Relaxed structures: I4/mcm Ta2Ni(211) on Fm-3m KCl(100)

2 cells of Ta2Ni(211) on 4 of KCl(100), with [11-3] along [011]; the film is strained by +4.4% and −2.7% in the plane and +0.0% along its normal. The learned potential PET-MAD placed the film on the substrate, for up to three pairs of terminations. DFT then relaxed up to 6 Å on each side of the interface, with the rest of the substrate held and the rest of the film rigid, and the same atoms of each slab alone.

The interface (24 Cl, 24 K, 20 Ni and 40 Ta atoms), relaxed in r2SCAN+rVV10:
108
Lattice="-8.8252 0 0 -4.4126 -8.8252 0 0 0 43.2" pbc="T T F"
Cl -8.828 -8.823 7.252
Cl -4.415 -8.823 7.252
K -11.033 -6.617 7.278
K -6.62 -6.617 7.278
Cl -8.828 -4.411 7.252
Cl -4.415 -4.411 7.252
K -6.62 -2.204 7.278
K -2.207 -2.204 7.278
K -13.23 -8.82 10.37
K -8.818 -8.82 10.37
Cl -11.029 -6.616 10.371
Cl -6.616 -6.616 10.371
K -8.818 -4.407 10.37
K -4.405 -4.407 10.37
Cl -6.616 -2.203 10.371
Cl -2.204 -2.203 10.371
K -11.031 -6.619 13.495
K -6.619 -6.619 13.495
Cl -8.825 -4.413 13.495
Cl -4.413 -4.413 13.495
K -6.619 -2.206 13.495
K -2.206 -2.206 13.495
Cl -4.413 0 13.495
Cl 0 0 13.495
Cl -11.031 -6.619 16.615
Cl -6.619 -6.619 16.615
K -8.825 -4.413 16.615
K -4.413 -4.413 16.615
Cl -6.619 -2.206 16.615
Cl -2.206 -2.206 16.615
K -4.413 0 16.615
K 0 0 16.615
K -6.611 -2.148 19.591
Cl -4.433 -8.779 19.735
Cl -8.796 -8.733 19.694
Cl -8.828 -4.379 19.747
Cl -4.406 -4.375 19.685
K -11.043 -6.563 19.775
K -6.591 -6.567 19.76
K -2.227 -2.163 19.792
Cl -6.569 -2.032 22.495
K -8.809 -8.608 22.778
K -4.631 -4.252 22.774
K -12.936 -8.74 22.859
K -8.856 -4.134 22.858
Cl -11.049 -6.239 23.006
Cl -6.289 -6.722 23.065
Cl -2.483 -2.143 23.109
Ni -9.886 -7.504 25.472
Ni -7.598 -3.107 25.534
Ta -5.63 -6.75 25.645
Ta -3.214 -2.33 25.656
Ta -11.431 -5.524 25.907
Ta -9.103 -1.139 26.133
Ta -6.026 -1.131 26.064
Ta -8.315 -5.513 26.169
Ta -7.63 -8.588 26.443
Ni -12.122 -7.916 26.41
Ta -5.343 -4.175 26.414
Ni -9.876 -3.532 26.446
Ni -3.139 -3.842 27.745
Ni -5.373 -8.226 27.762
Ta -9.825 -7.505 27.935
Ta -7.568 -3.089 27.992
Ta -6.814 -6.14 28.321
Ta -4.599 -1.729 28.297
Ta -3.821 -6.238 28.402
Ta -1.629 -1.829 28.447
Ta -9.745 -4.883 28.741
Ta -7.53 -0.469 28.746
Ni -7.505 -8.536 28.99
Ni -5.285 -4.127 28.977
Ni -5.252 -0.073 30.15
Ni -7.453 -4.487 30.164
Ta -5.256 -8.168 30.363
Ta -3.051 -3.759 30.359
Ta -11.122 -6.83 30.7
Ta -8.916 -2.417 30.7
Ta -8.136 -6.867 30.827
Ta -5.929 -2.455 30.827
Ta -5.199 -5.537 31.15
Ta -2.993 -1.124 31.15
Ni -9.602 -4.815 31.347
Ni -7.395 -0.403 31.347
Ni -2.947 -5.17 32.533
Ni -0.74 -0.758 32.533
Ta -7.354 -4.419 32.768
Ta -5.148 -0.006 32.768
Ta -6.632 -7.493 33.081
Ta -4.426 -3.08 33.081
Ta -12.458 -7.573 33.173
Ta -10.252 -3.16 33.173
Ta -9.498 -6.199 33.548
Ta -7.292 -1.786 33.548
Ni -5.128 -5.491 33.712
Ni -2.922 -1.079 33.712
Ni -7.234 -5.786 35.043
Ni -5.028 -1.374 35.043
Ta -2.905 -5.159 35.064
Ta -0.699 -0.746 35.064
Ta -11.021 -8.178 35.358
Ta -7.959 -8.171 35.423
Ta -8.815 -3.765 35.358
Ta -5.753 -3.758 35.423
Ta -5.013 -6.977 35.699
Ta -2.807 -2.564 35.699
Ni -9.536 -6.186 36.046
Ni -7.33 -1.774 36.046

The strained slab of I4/mcm Ta2Ni(211) alone (20 Ni and 40 Ta atoms), relaxed in r2SCAN+rVV10:
60
Lattice="-8.8252 0 0 -4.4126 -8.8252 0 0 0 24" pbc="T T F"
Ni -9.863 -7.462 6.7
Ni -7.657 -3.049 6.699
Ta -5.526 -6.678 7.033
Ta -3.319 -2.265 7.033
Ta -11.367 -5.482 7.288
Ta -8.301 -5.484 7.321
Ta -9.161 -1.069 7.287
Ta -6.095 -1.071 7.321
Ta -7.602 -8.508 7.643
Ta -5.396 -4.095 7.643
Ni -12.102 -7.874 7.664
Ni -9.896 -3.462 7.664
Ni -5.386 -8.169 9.019
Ni -3.179 -3.757 9.019
Ta -9.819 -7.442 9.189
Ta -7.612 -3.029 9.189
Ta -6.859 -6.063 9.557
Ta -4.652 -1.651 9.557
Ta -3.846 -6.167 9.676
Ta -1.64 -1.754 9.676
Ta -9.766 -4.821 9.976
Ta -7.559 -0.409 9.976
Ni -7.536 -8.475 10.225
Ni -5.33 -4.062 10.225
Ni -7.493 -4.423 11.4
Ni -5.287 -0.01 11.4
Ta -5.291 -8.115 11.609
Ta -3.085 -3.702 11.609
Ta -11.161 -6.776 11.94
Ta -8.955 -2.364 11.94
Ta -8.175 -6.814 12.067
Ta -5.969 -2.401 12.067
Ta -5.239 -5.483 12.389
Ta -3.032 -1.071 12.389
Ni -9.641 -4.761 12.587
Ni -7.435 -0.349 12.587
Ni -2.986 -5.117 13.773
Ni -0.78 -0.704 13.773
Ta -9.599 -8.778 14.008
Ta -7.393 -4.365 14.008
Ta -6.672 -7.439 14.321
Ta -4.465 -3.026 14.321
Ta -12.497 -7.519 14.413
Ta -10.291 -3.107 14.413
Ta -9.538 -6.145 14.788
Ta -7.331 -1.733 14.788
Ni -5.167 -5.437 14.952
Ni -2.961 -1.025 14.952
Ni -7.274 -5.733 16.283
Ta -2.945 -5.105 16.304
Ni -5.067 -1.32 16.283
Ta -0.738 -0.692 16.304
Ta -11.061 -8.124 16.598
Ta -8.854 -3.711 16.598
Ta -7.998 -8.117 16.663
Ta -5.792 -3.704 16.663
Ta -5.052 -6.923 16.939
Ta -2.846 -2.511 16.939
Ni -9.575 -6.133 17.286
Ni -7.369 -1.72 17.286

The interface (24 Cl, 24 K, 20 Ni and 40 Ta atoms), relaxed in r2SCAN+rVV10:
108
Lattice="-8.8252 0 0 -4.4126 -8.8252 0 0 0 43.2" pbc="T T F"
Cl -8.828 -8.823 6.871
Cl -4.415 -8.823 6.871
K -11.033 -6.617 6.896
K -6.62 -6.617 6.896
Cl -8.828 -4.411 6.871
Cl -4.415 -4.411 6.871
K -6.62 -2.204 6.896
K -2.207 -2.204 6.896
K -13.23 -8.82 9.989
K -8.818 -8.82 9.989
Cl -11.029 -6.616 9.989
Cl -6.616 -6.616 9.989
K -8.818 -4.407 9.989
K -4.405 -4.407 9.989
Cl -6.616 -2.203 9.989
Cl -2.204 -2.203 9.989
K -11.031 -6.619 13.113
K -6.619 -6.619 13.113
Cl -8.825 -4.413 13.113
Cl -4.413 -4.413 13.113
K -6.619 -2.206 13.113
K -2.206 -2.206 13.113
Cl -4.413 0 13.113
Cl 0 0 13.113
Cl -11.031 -6.619 16.233
Cl -6.619 -6.619 16.233
K -8.825 -4.413 16.233
K -4.413 -4.413 16.233
Cl -6.619 -2.206 16.233
Cl -2.206 -2.206 16.233
K -4.413 0 16.233
K 0 0 16.233
Cl -8.841 -0.049 19.237
K -6.591 -6.632 19.328
Cl -8.808 -4.446 19.295
K -2.209 -2.266 19.324
K -11.055 -6.653 19.394
Cl -4.422 -4.411 19.364
K -6.605 -2.195 19.38
Cl -4.38 -0.015 19.436
K -0.28 -0.144 22.235
K -8.606 -4.543 22.339
Cl -6.514 -6.582 22.432
Cl -1.999 -2.57 22.447
Cl -11.333 -6.909 22.512
K -4.463 -4.328 22.543
K -8.754 -8.751 22.65
Cl -6.704 -2.049 22.587
Ta -12.16 -7.307 25.035
Ta -10.226 -2.863 25.039
Ta -7.109 -1.726 25.222
Ta -6.154 -6.08 25.427
Ta -9.241 -6.15 25.54
Ta -4.039 -1.627 25.666
Ta -3.338 -4.8 25.845
Ni -7.88 -4.045 25.766
Ta -0.991 -0.353 25.817
Ni -10.018 -8.492 25.881
Ni -9.923 -4.401 27.114
Ta -5.573 -3.68 27.102
Ni -7.659 -0.013 27.109
Ta -7.659 -8.047 27.207
Ta -4.722 -6.725 27.633
Ta -2.502 -2.282 27.682
Ta -10.584 -6.808 27.836
Ta -8.365 -2.395 27.753
Ta -7.641 -5.466 28.073
Ta -5.455 -1.065 28.099
Ni -3.227 -4.686 28.35
Ni -0.982 -0.28 28.343
Ni -5.369 -5.048 29.463
Ni -3.15 -0.636 29.495
Ta -11.968 -8.733 29.712
Ta -9.769 -4.319 29.7
Ta -8.994 -7.417 30.027
Ta -6.816 -3.01 29.997
Ta -6.052 -7.432 30.177
Ta -3.864 -3.033 30.188
Ta -3.097 -6.108 30.489
Ta -0.891 -1.696 30.489
Ni -7.499 -5.373 30.701
Ni -5.293 -0.96 30.701
Ni -9.676 -5.734 31.863
Ni -7.47 -1.321 31.863
Ta -5.251 -4.997 32.112
Ta -3.045 -0.584 32.112
Ta -4.527 -8.054 32.418
Ta -2.32 -3.641 32.418
Ta -10.35 -8.135 32.517
Ta -8.144 -3.722 32.517
Ta -7.4 -6.78 32.871
Ta -5.194 -2.368 32.871
Ni -11.846 -6.049 33.068
Ni -9.64 -1.636 33.068
Ni -5.142 -6.371 34.395
Ta -9.59 -5.682 34.4
Ni -2.936 -1.959 34.395
Ta -7.384 -1.27 34.4
Ta -8.94 -8.789 34.751
Ta -5.883 -8.739 34.767
Ta -6.734 -4.376 34.751
Ta -3.677 -4.327 34.767
Ta -11.724 -7.5 35.063
Ta -9.518 -3.087 35.063
Ni -7.394 -6.773 35.446
Ni -5.188 -2.361 35.446
Ni -9.627 -7.101 36.394
Ni -7.42 -2.688 36.394

The strained slab of I4/mcm Ta2Ni(211) alone (20 Ni and 40 Ta atoms), relaxed in r2SCAN+rVV10:
60
Lattice="-8.8252 0 0 -4.4126 -8.8252 0 0 0 25.6" pbc="T T F"
Ta -12.326 -7.356 7.144
Ta -10.12 -2.943 7.144
Ta -9.309 -6.194 7.446
Ta -7.1 -1.783 7.447
Ta -6.181 -5.984 7.515
Ta -3.973 -1.571 7.514
Ni -10.084 -8.522 7.824
Ta -3.371 -4.79 7.774
Ni -7.878 -4.109 7.824
Ta -1.165 -0.377 7.775
Ni -9.96 -4.441 9.117
Ni -7.753 -0.029 9.116
Ta -7.749 -8.084 9.204
Ta -5.543 -3.672 9.204
Ta -4.786 -6.728 9.672
Ta -2.579 -2.316 9.672
Ta -10.632 -6.829 9.803
Ta -8.426 -2.416 9.803
Ta -7.696 -5.49 10.079
Ta -5.49 -1.077 10.079
Ni -3.266 -4.715 10.337
Ni -1.059 -0.302 10.337
Ni -5.419 -5.078 11.494
Ni -3.213 -0.665 11.494
Ta -12.032 -8.763 11.71
Ta -9.826 -4.35 11.711
Ta -9.063 -7.449 12.014
Ta -6.857 -3.037 12.014
Ta -6.12 -7.471 12.187
Ta -3.914 -3.059 12.187
Ta -3.158 -6.138 12.493
Ta -0.952 -1.726 12.493
Ni -7.561 -5.403 12.704
Ni -5.354 -0.99 12.704
Ni -9.738 -5.764 13.866
Ni -7.531 -1.351 13.866
Ta -5.312 -5.027 14.115
Ta -3.106 -0.614 14.115
Ta -4.588 -8.084 14.422
Ta -2.382 -3.671 14.422
Ta -10.412 -8.165 14.52
Ta -8.205 -3.752 14.52
Ta -7.461 -6.81 14.874
Ta -5.255 -2.398 14.874
Ni -3.082 -6.079 15.071
Ni -0.876 -1.666 15.071
Ni -5.204 -6.401 16.399
Ta -9.652 -5.712 16.403
Ni -2.997 -1.989 16.399
Ta -7.445 -1.3 16.403
Ta -9.001 -8.818 16.754
Ta -5.944 -8.769 16.77
Ta -6.795 -4.406 16.754
Ta -3.738 -4.357 16.77
Ta -11.785 -7.53 17.067
Ta -9.579 -3.117 17.067
Ni -7.455 -6.803 17.449
Ni -5.249 -2.391 17.449
Ni -9.688 -7.131 18.398
Ni -7.482 -2.718 18.398

The interface (24 Cl, 24 K, 20 Ni and 40 Ta atoms), relaxed in r2SCAN+rVV10:
108
Lattice="-8.8252 0 0 -4.4126 -8.8252 0 0 0 43.2" pbc="T T F"
Cl -8.828 -8.823 7.2
Cl -4.415 -8.823 7.2
K -11.033 -6.617 7.226
K -6.62 -6.617 7.226
Cl -8.828 -4.411 7.2
Cl -4.415 -4.411 7.2
K -6.62 -2.204 7.226
K -2.207 -2.204 7.226
K -13.23 -8.82 10.318
K -8.818 -8.82 10.318
Cl -11.029 -6.616 10.318
Cl -6.616 -6.616 10.318
K -8.818 -4.407 10.318
K -4.405 -4.407 10.318
Cl -6.616 -2.203 10.318
Cl -2.204 -2.203 10.318
K -11.031 -6.619 13.443
K -6.619 -6.619 13.443
Cl -8.825 -4.413 13.443
Cl -4.413 -4.413 13.443
K -6.619 -2.206 13.443
K -2.206 -2.206 13.443
Cl -4.413 0 13.443
Cl 0 0 13.443
Cl -11.031 -6.619 16.563
Cl -6.619 -6.619 16.563
K -8.825 -4.413 16.563
K -4.413 -4.413 16.563
Cl -6.619 -2.206 16.563
Cl -2.206 -2.206 16.563
K -4.413 0 16.563
K 0 0 16.563
K -11.044 -6.612 19.649
K -6.653 -6.592 19.578
K -6.643 -2.203 19.6
Cl -4.422 -0.011 19.63
Cl -8.866 -4.362 19.727
Cl -4.424 -4.397 19.68
K -2.241 -2.194 19.747
Cl -0.04 -0.009 19.771
Cl -6.774 -6.661 22.541
Cl -6.55 -2.269 22.616
K -8.974 -8.74 22.727
Cl -11.041 -6.539 22.655
K -4.471 -4.608 22.828
K -13.167 -8.754 23.034
K -8.967 -4.294 23.013
Cl -2.507 -2.137 23.367
Ni -7.271 -6.742 24.749
Ni -5.575 -2.371 24.682
Ni -9.74 -7.169 25.739
Ni -7.612 -2.792 25.857
Ta -3.191 -2.025 25.945
Ta -5.369 -6.429 26.265
Ta -11.231 -5.21 26.441
Ta -8.216 -5.22 26.513
Ta -9.007 -0.823 26.52
Ta -5.953 -0.758 26.463
Ta -7.538 -8.261 26.759
Ni -11.972 -7.602 26.816
Ta -5.284 -3.777 26.768
Ni -9.814 -3.174 26.842
Ni -3.07 -3.472 28.134
Ni -5.283 -7.913 28.195
Ta -9.708 -7.172 28.341
Ta -7.486 -2.748 28.38
Ta -6.743 -5.792 28.737
Ta -4.517 -1.386 28.687
Ta -3.73 -5.877 28.829
Ta -1.55 -1.501 28.83
Ta -9.655 -4.553 29.142
Ta -7.436 -0.138 29.148
Ni -7.423 -8.198 29.363
Ni -5.208 -3.771 29.364
Ni -9.575 -8.561 30.553
Ni -7.368 -4.148 30.553
Ta -5.156 -7.83 30.77
Ta -2.95 -3.418 30.77
Ta -11.053 -6.495 31.093
Ta -8.847 -2.083 31.093
Ta -8.067 -6.533 31.22
Ta -5.861 -2.12 31.22
Ta -5.14 -5.206 31.511
Ta -2.933 -0.793 31.511
Ni -9.53 -4.493 31.754
Ni -7.323 -0.08 31.754
Ni -2.88 -4.841 32.92
Ni -0.674 -0.429 32.92
Ta -9.5 -8.498 33.156
Ta -7.294 -4.085 33.156
Ta -6.559 -7.159 33.458
Ta -4.353 -2.746 33.458
Ta -12.395 -7.243 33.556
Ta -10.189 -2.83 33.556
Ta -9.474 -5.887 34.028
Ta -7.268 -1.475 34.028
Ni -5.045 -5.146 34.073
Ni -2.839 -0.734 34.073
Ni -7.151 -5.444 35.408
Ta -2.837 -4.805 35.446
Ni -4.945 -1.031 35.408
Ta -0.63 -0.392 35.446
Ta -10.982 -7.889 35.697
Ta -8.775 -3.476 35.697
Ta -7.892 -7.802 35.766
Ta -5.686 -3.389 35.766
Ta -4.917 -6.622 36.064
Ta -2.711 -2.209 36.064

The strained slab of I4/mcm Ta2Ni(211) alone (20 Ni and 40 Ta atoms), relaxed in r2SCAN+rVV10:
60
Lattice="-8.8252 0 0 -4.4126 -8.8252 0 0 0 25.6" pbc="T T F"
Ni -7.56 -6.882 7.146
Ni -5.354 -2.47 7.146
Ni -9.816 -7.197 8.115
Ni -7.609 -2.785 8.115
Ta -5.453 -6.448 8.493
Ta -3.247 -2.035 8.493
Ta -11.293 -5.217 8.767
Ta -8.27 -5.196 8.812
Ta -9.087 -0.804 8.767
Ta -6.063 -0.783 8.811
Ta -7.578 -8.258 9.139
Ta -5.372 -3.845 9.139
Ni -12.04 -7.588 9.165
Ni -9.834 -3.175 9.165
Ni -5.333 -7.902 10.504
Ni -3.126 -3.489 10.504
Ta -9.775 -7.165 10.694
Ta -7.569 -2.752 10.694
Ta -6.796 -5.797 11.044
Ta -4.59 -1.385 11.044
Ta -3.793 -5.894 11.154
Ta -1.587 -1.481 11.154
Ta -9.713 -4.553 11.472
Ta -7.507 -0.14 11.472
Ni -7.477 -8.194 11.712
Ni -5.271 -3.781 11.712
Ni -9.634 -8.563 12.888
Ni -7.427 -4.151 12.888
Ta -5.215 -7.832 13.105
Ta -3.009 -3.42 13.105
Ta -11.112 -6.497 13.428
Ta -8.906 -2.085 13.428
Ta -8.126 -6.535 13.555
Ta -5.92 -2.123 13.555
Ta -5.199 -5.208 13.846
Ta -2.993 -0.795 13.846
Ni -9.589 -4.495 14.089
Ni -7.382 -0.083 14.089
Ni -2.939 -4.844 15.255
Ni -0.733 -0.431 15.255
Ta -9.559 -8.5 15.491
Ta -7.353 -4.088 15.491
Ta -6.618 -7.161 15.793
Ta -4.412 -2.748 15.793
Ta -3.629 -7.245 15.891
Ta -1.423 -2.832 15.891
Ta -9.533 -5.889 16.363
Ni -5.104 -5.149 16.408
Ta -7.327 -1.477 16.363
Ni -2.898 -0.736 16.408
Ni -7.21 -5.446 17.743
Ni -5.004 -1.033 17.743
Ta -2.896 -4.807 17.781
Ta -0.689 -0.394 17.781
Ta -11.041 -7.891 18.032
Ta -8.835 -3.479 18.032
Ta -7.951 -7.804 18.101
Ta -5.745 -3.392 18.101
Ta -4.976 -6.624 18.399
Ta -2.77 -2.212 18.399
